Relaxed crystal structures

ScZrZn2 (Fm-3m), relaxed in r2SCAN:
{"group": "Fm-3m", "cell": {"a": 6.651}, "sites": [["Sc", "4a", 0, 0, 0], ["Zr", "4b", 0.5, 0.5, 0.5], ["Zn", "8c", 0.25, 0.25, 0.25]]}

ScRu2Zn (Fm-3m), relaxed in PBEsol:
{"group": "Fm-3m", "cell": {"a": 6.136}, "sites": [["Sc", "4a", 0, 0, 0], ["Zn", "4b", 0.5, 0.5, 0.5], ["Ru", "8c", 0.25, 0.25, 0.25]]}

Sc2TcZn (Fm-3m), relaxed in PBEsol:
{"group": "Fm-3m", "cell": {"a": 6.47}, "sites": [["Tc", "4a", 0, 0, 0], ["Zn", "4b", 0.5, 0.5, 0.5], ["Sc", "8c", 0.25, 0.25, 0.25]]}

ScZr2Zn (P4/mmm), relaxed in r2SCAN:
{"group": "P4/mmm", "cell": {"a": 4.334, "c": 4.385}, "sites": [["Zn", "1a", 0, 0, 0], ["Sc", "1c", 0.5, 0.5, 0], ["Zr", "2e", 0, 0.5, 0.5]]}

ScNb2Zn2 (I4/mmm), relaxed in r2SCAN:
{"group": "I4/mmm", "cell": {"a": 3.381, "c": 15.458}, "sites": [["Sc", "2a", 0, 0, 0], ["Zn", "4e", 0, 0, 0.3922], ["Nb", "4e", 0, 0, 0.2036]]}

Nb2Zn (I4/mmm), no spin, relaxed in r2SCAN:
{"group": "I4/mmm", "cell": {"a": 3.433, "c": 8.51}, "sites": [["Zn", "2a", 0, 0, 0], ["Nb", "4e", 0, 0, 0.3393]]}

ScZrZn2 (Fm-3m), relaxed in PBEsol:
{"group": "Fm-3m", "cell": {"a": 6.587}, "sites": [["Sc", "4a", 0, 0, 0], ["Zr", "4b", 0.5, 0.5, 0.5], ["Zn", "8c", 0.25, 0.25, 0.25]]}

ScIrZn2 (Fm-3m), relaxed in PBEsol:
{"group": "Fm-3m", "cell": {"a": 6.178}, "sites": [["Sc", "4a", 0, 0, 0], ["Ir", "4b", 0.5, 0.5, 0.5], ["Zn", "8c", 0.25, 0.25, 0.25]]}

Sc2TcZn3 (R-3m), relaxed in r2SCAN:
{"group": "R-3m", "cell": {"a": 5.063, "c": 13.304}, "sites": [["Tc", "3a", 0, 0, 0], ["Zn", "9d", 0.5, 0, 0.5], ["Sc", "6c", 0, 0, 0.371]]}

Sc2RhZn3 (R-3m), relaxed in r2SCAN:
{"group": "R-3m", "cell": {"a": 5.1, "c": 12.972}, "sites": [["Rh", "3a", 0, 0, 0], ["Zn", "9d", 0.5, 0, 0.5], ["Sc", "6c", 0, 0, 0.3747]]}

Sc2CuZn3 (R-3m), relaxed in r2SCAN:
{"group": "R-3m", "cell": {"a": 5.152, "c": 12.573}, "sites": [["Cu", "3a", 0, 0, 0], ["Zn", "9d", 0.5, 0, 0.5], ["Sc", "6c", 0, 0, 0.3749]]}

Sc2Zn3Ge (R-3m), relaxed in PBEsol:
{"group": "R-3m", "cell": {"a": 5.056, "c": 13.281}, "sites": [["Ge", "3a", 0, 0, 0], ["Zn", "9d", 0.5, 0, 0.5], ["Sc", "6c", 0, 0, 0.3761]]}

Sc2BeZn3 (R-3m), relaxed in r2SCAN:
{"group": "R-3m", "cell": {"a": 5.126, "c": 12.353}, "sites": [["Be", "3a", 0, 0, 0], ["Zn", "9d", 0.5, 0, 0.5], ["Sc", "6c", 0, 0, 0.3738]]}
